Relaxed structures from a DFT study of one Pd atom on free-standing graphene with a divacancy whose 4 rim atoms are replaced by N

They can include metastable forms and reference structures, such as a clean host or a free molecule. Learned potentials proposed many of the starting structures, and made any amorphous part.

A slab (C66N4Pd), relaxed in r2SCAN+rVV10:
71
Lattice="14.7285 0 0 -7.3642 12.7552 0 0 0 14" pbc="T T F"
N 1.869 0.428 5.958
C 4.286 0.379 6.049
N -0.555 1.837 5.951
C 1.873 1.75 5.967
C 4.307 1.789 6.039
C 0.592 2.497 5.958
C 3.083 2.498 6.017
C 12.996 2.488 6.031
C -1.811 3.912 6.04
C 0.628 3.919 6.005
C 3.081 3.911 6.034
C -0.598 4.627 6.026
C 1.852 4.623 6.029
C -0.615 6.048 6.049
C -4.349 12.481 6.035
C 9.217 0.34 6.112
C 6.751 0.355 6.084
C 11.745 1.731 6.128
C 6.771 1.771 6.081
C 9.244 1.755 6.111
C 10.493 2.449 6.119
C 5.545 2.487 6.062
C 8.01 2.467 6.096
C 5.54 3.896 6.07
C 8.001 3.886 6.098
C 10.468 3.877 6.097
C 4.306 4.608 6.06
C 6.771 4.595 6.091
C 9.233 4.588 6.1
C 11.679 4.606 6.073
C -3.067 6.027 6.079
C 1.842 6.033 6.052
C 4.299 6.022 6.079
C 6.761 6.011 6.105
C 9.217 6.008 6.105
C 0.608 6.745 6.058
C 3.07 6.732 6.076
C 5.528 6.723 6.104
C 7.984 6.712 6.117
C 10.434 6.733 6.098
C -1.849 6.751 6.07
C 3.062 8.146 6.099
C 5.519 8.132 6.128
C 7.97 8.132 6.139
C -4.312 8.156 6.109
C -1.867 8.172 6.084
C 0.596 8.161 6.078
C 4.288 8.842 6.129
C -3.103 8.884 6.1
C -0.634 8.871 6.082
C 1.828 8.858 6.096
C 9.181 8.855 6.136
C -3.139 10.317 6.094
C -0.645 10.289 6.087
C 1.822 10.266 6.109
C -4.378 11.032 6.101
C -1.88 11.002 6.081
C 0.594 10.983 6.097
C 3.059 10.961 6.137
C -1.855 12.414 6.074
C 0.612 12.4 6.099
C 3.068 12.368 6.135
C 11.705 0.265 6.159
C 6.744 8.836 6.153
C -5.617 10.282 6.165
C 4.288 10.253 6.16
C 6.787 10.257 6.213
N 7.93 10.922 6.25
C 5.504 10.988 6.21
N 5.51 12.318 6.2
Pd 12.543 0.999 8.049

A slab (C66N4Pd), relaxed in r2SCAN+rVV10:
71
Lattice="14.7285 0 0 -7.3642 12.7552 0 0 0 14" pbc="T T F"
Pd -0.001 0 7.016
C 9.225 0.338 7.01
C 11.718 0.275 7.016
C 4.277 0.387 6.999
C 6.746 0.357 7.001
N 1.88 0.489 7.007
C 11.758 1.715 7.012
C 4.316 1.8 6.991
C 6.774 1.77 6.997
C 9.253 1.754 7.008
N -0.519 1.874 7.008
C 1.894 1.853 6.997
C 10.504 2.438 7.01
C 3.103 2.537 6.988
C 5.548 2.487 6.99
C 8.016 2.466 7.001
C 12.984 2.469 7.007
C 0.655 2.568 6.997
C -1.806 3.899 7.001
C 3.091 3.941 6.98
C 5.545 3.901 6.987
C 8.006 3.88 7.001
C 10.471 3.864 7.007
C 0.643 3.957 6.988
C -0.601 4.639 6.991
C 1.866 4.648 6.979
C 4.318 4.618 6.981
C 6.772 4.593 6.995
C 9.236 4.579 7.006
C 11.684 4.596 7.004
C -3.066 6.022 7.002
C 4.297 6.022 6.986
C 6.757 6.002 7.002
C 9.218 6.003 7.009
C -0.622 6.05 6.988
C 1.838 6.05 6.979
C 3.064 6.734 6.985
C 5.523 6.706 6.999
C 7.984 6.705 7.011
C 10.428 6.733 7.009
C -1.857 6.753 6.995
C 0.604 6.754 6.984
C 3.043 8.138 6.996
C 5.496 8.108 7.01
C 7.963 8.117 7.017
C -4.322 8.159 7.011
C -1.874 8.177 6.997
C 0.589 8.163 6.99
C 4.271 8.815 7.009
C 6.719 8.799 7.019
C -3.109 8.891 7.005
C -0.645 8.875 6.995
C 1.817 8.855 6.997
C 9.167 8.856 7.017
C 4.258 10.219 7.016
C 6.706 10.188 7.021
C -5.623 10.287 7.016
C -3.143 10.317 7.006
C -0.655 10.289 7
C 1.813 10.268 7.005
C 5.467 10.903 7.02
N 7.88 10.882 7.019
C -4.396 11.041 7.01
C -1.892 11.001 7.002
C 0.587 10.986 7.004
C 3.046 10.956 7.014
N 5.481 12.267 7.019
C -1.864 12.418 7
C 0.615 12.399 7.006
C 3.084 12.369 7.015
C -4.357 12.48 7.005
